Relaxed surfaces of Ta2Te (P4/nmm)

Miller indices refer to the conventional cell with roughly a = 3.5 Å, c = 10.9 Å. A slab's termination, or an adsorbate's site, needn't be the most stable one. Unless it was free, the lattice is the bulk crystal's, which may come from another functional.

A (001) slab (4 Ta and 2 Te atoms), relaxed in RPBE:
6
Lattice="3.4474 0 0 0 3.4474 0 0 0 22.6457" pbc="T T F"
Te 0.862 0.862 7.398
Ta 2.586 2.586 8.984
Ta 0.862 0.862 10.536
Ta 2.586 2.586 12.11
Ta 0.862 0.862 13.662
Te 2.586 2.586 15.248

A (001) slab with H added as an adsorbate (1 H, 16 Ta and 8 Te atoms), relaxed in RPBE with the first 12 atoms held:
25
Lattice="6.8948 0 0 0 6.8948 0 0 0 22.6457" pbc="T T F"
Te 0.862 0.862 6.148
Te 4.309 0.862 6.148
Te 0.862 4.309 6.148
Te 4.309 4.309 6.148
Ta 2.586 2.586 7.734
Ta 6.033 2.586 7.734
Ta 2.586 6.033 7.734
Ta 6.033 6.033 7.734
Ta 0.862 0.862 9.286
Ta 4.309 0.862 9.286
Ta 0.862 4.309 9.286
Ta 4.309 4.309 9.286
Ta 2.575 2.575 10.866
Ta 6.043 2.575 10.866
Ta 2.575 6.043 10.866
Ta 6.043 6.043 10.866
Ta 4.309 4.309 12.345
Ta 4.309 0.862 12.435
Ta 0.862 4.309 12.435
Ta 0.862 0.862 12.59
Te 2.624 2.624 13.99
Te 5.994 2.624 13.99
Te 2.624 5.994 13.99
Te 5.994 5.994 13.99
H 0.862 0.862 14.414

A (001) slab with H added as an adsorbate (1 H, 16 Ta and 8 Te atoms), relaxed in RPBE with the first 12 atoms held:
25
Lattice="6.8948 0 0 0 6.8948 0 0 0 22.6457" pbc="T T F"
Te 0.862 0.862 6.148
Te 4.309 0.862 6.148
Te 0.862 4.309 6.148
Te 4.309 4.309 6.148
Ta 2.586 2.586 7.734
Ta 6.033 2.586 7.734
Ta 2.586 6.033 7.734
Ta 6.033 6.033 7.734
Ta 0.862 0.862 9.286
Ta 4.309 0.862 9.286
Ta 0.862 4.309 9.286
Ta 4.309 4.309 9.286
Ta 2.583 2.586 10.89
Ta 6.036 2.586 10.89
Ta 2.645 6.033 10.866
Ta 5.974 6.033 10.866
H 0.862 6.033 11.618
Ta 4.309 0.862 12.433
Ta 4.309 4.309 12.433
Ta 0.862 0.888 12.477
Ta 0.862 4.283 12.477
Te 2.594 2.586 14.06
Te 6.025 2.586 14.06
Te 2.596 6.033 14.078
Te 6.023 6.033 14.078

A (001) slab with OH added as an adsorbate (1 H, 1 O, 16 Ta and 8 Te atoms), relaxed in RPBE with the first 12 atoms held:
26
Lattice="6.8948 0 0 0 6.8948 0 0 0 22.6457" pbc="T T F"
Te 0.862 0.862 6.148
Te 4.309 0.862 6.148
Te 0.862 4.309 6.148
Te 4.309 4.309 6.148
Ta 2.586 2.586 7.734
Ta 6.033 2.586 7.734
Ta 2.586 6.033 7.734
Ta 6.033 6.033 7.734
Ta 0.862 0.862 9.286
Ta 4.309 0.862 9.286
Ta 0.862 4.309 9.286
Ta 4.309 4.309 9.286
Ta 2.56 2.56 10.863
Ta 6.056 2.564 10.865
Ta 2.564 6.056 10.865
Ta 6.06 6.06 10.864
Ta 4.308 4.308 12.303
Ta 4.305 0.866 12.432
Ta 0.866 4.305 12.432
Ta 0.859 0.859 12.677
Te 5.949 5.949 13.944
Te 5.976 2.647 13.976
Te 2.666 2.666 13.959
Te 2.647 5.976 13.976
O 0.977 0.977 15.104
H 0.402 0.402 15.64

A (001) slab with OH added as an adsorbate (1 H, 1 O, 16 Ta and 8 Te atoms), relaxed in RPBE with the first 12 atoms held:
26
Lattice="6.8948 0 0 0 6.8948 0 0 0 22.6457" pbc="T T F"
Te 0.862 0.862 6.148
Te 4.309 0.862 6.148
Te 0.862 4.309 6.148
Te 4.309 4.309 6.148
Ta 2.586 2.586 7.734
Ta 6.033 2.586 7.734
Ta 2.586 6.033 7.734
Ta 6.033 6.033 7.734
Ta 0.862 0.862 9.286
Ta 4.309 0.862 9.286
Ta 0.862 4.309 9.286
Ta 4.309 4.309 9.286
Ta 2.591 2.591 10.852
Ta 6.041 2.581 10.862
Ta 2.581 6.041 10.862
Ta 6.027 6.027 10.879
Ta 4.28 0.897 12.432
Ta 0.897 4.28 12.432
Ta 4.294 4.294 12.388
Ta 0.89 0.89 12.452
Te 6.004 2.586 13.978
Te 2.586 6.004 13.978
Te 6.033 6.033 13.97
Te 2.503 2.503 14.146
O 1.77 1.77 16.114
H 2.251 2.251 16.811

A (001) slab with N added as an adsorbate (1 N, 16 Ta and 8 Te atoms), relaxed in RPBE with the first 12 atoms held:
25
Lattice="6.8948 0 0 0 6.8948 0 0 0 22.6457" pbc="T T F"
Te 0.862 0.862 6.148
Te 4.309 0.862 6.148
Te 0.862 4.309 6.148
Te 4.309 4.309 6.148
Ta 2.586 2.586 7.734
Ta 6.033 2.586 7.734
Ta 2.586 6.033 7.734
Ta 6.033 6.033 7.734
Ta 0.862 0.862 9.286
Ta 4.309 0.862 9.286
Ta 0.862 4.309 9.286
Ta 4.309 4.309 9.286
Ta 2.573 2.573 10.878
Ta 6.047 2.573 10.878
Ta 2.573 6.047 10.878
Ta 6.048 6.048 10.877
Ta 4.314 4.314 12.286
Ta 4.313 0.864 12.454
Ta 0.864 4.313 12.454
Ta 0.865 0.865 12.569
Te 2.666 2.666 14.006
Te 5.961 2.66 14.012
Te 2.66 5.961 14.012
Te 5.961 5.961 14.016
N 0.87 0.87 14.474

A (001) slab with N added as an adsorbate (1 N, 16 Ta and 8 Te atoms), relaxed in RPBE with the first 12 atoms held:
25
Lattice="6.8948 0 0 0 6.8948 0 0 0 22.6457" pbc="T T F"
Te 0.862 0.862 6.148
Te 4.309 0.862 6.148
Te 0.862 4.309 6.148
Te 4.309 4.309 6.148
Ta 2.586 2.586 7.734
Ta 6.033 2.586 7.734
Ta 2.586 6.033 7.734
Ta 6.033 6.033 7.734
Ta 0.862 0.862 9.286
Ta 4.309 0.862 9.286
Ta 0.862 4.309 9.286
Ta 4.309 4.309 9.286
Ta 2.602 2.586 10.908
Ta 6.017 2.586 10.908
Ta 2.863 6.033 10.915
Ta 5.755 6.033 10.915
N 0.862 6.033 11.037
Ta 0.862 0.883 12.384
Ta 0.862 4.288 12.384
Ta 4.309 0.918 12.591
Ta 4.309 4.253 12.591
Te 2.528 2.586 14.097
Te 6.09 2.586 14.097
Te 2.61 6.033 14.108
Te 6.009 6.033 14.108

A (001) slab with Te beyond the crystal's formula (10 Ta and 6 Te atoms), relaxed in r2SCAN+rVV10:
16
Lattice="3.4474 0 0 0 3.4474 0 0 0 44.2943" pbc="T T F"
Te 2.363 2.363 9.036
Ta 0.639 0.639 10.568
Ta 2.363 2.364 12.058
Ta 0.64 0.641 13.551
Te 2.364 2.364 15.086
Te 0.654 0.654 18.328
Ta 2.378 2.377 19.852
Ta 0.654 0.654 21.379
Ta 2.378 2.378 22.915
Ta 0.654 0.654 24.442
Te 2.378 2.378 25.966
Te 0.644 0.644 29.209
Ta 2.368 2.368 30.743
Ta 0.644 0.644 32.236
Ta 2.367 2.367 33.727
Te 0.643 0.644 35.259
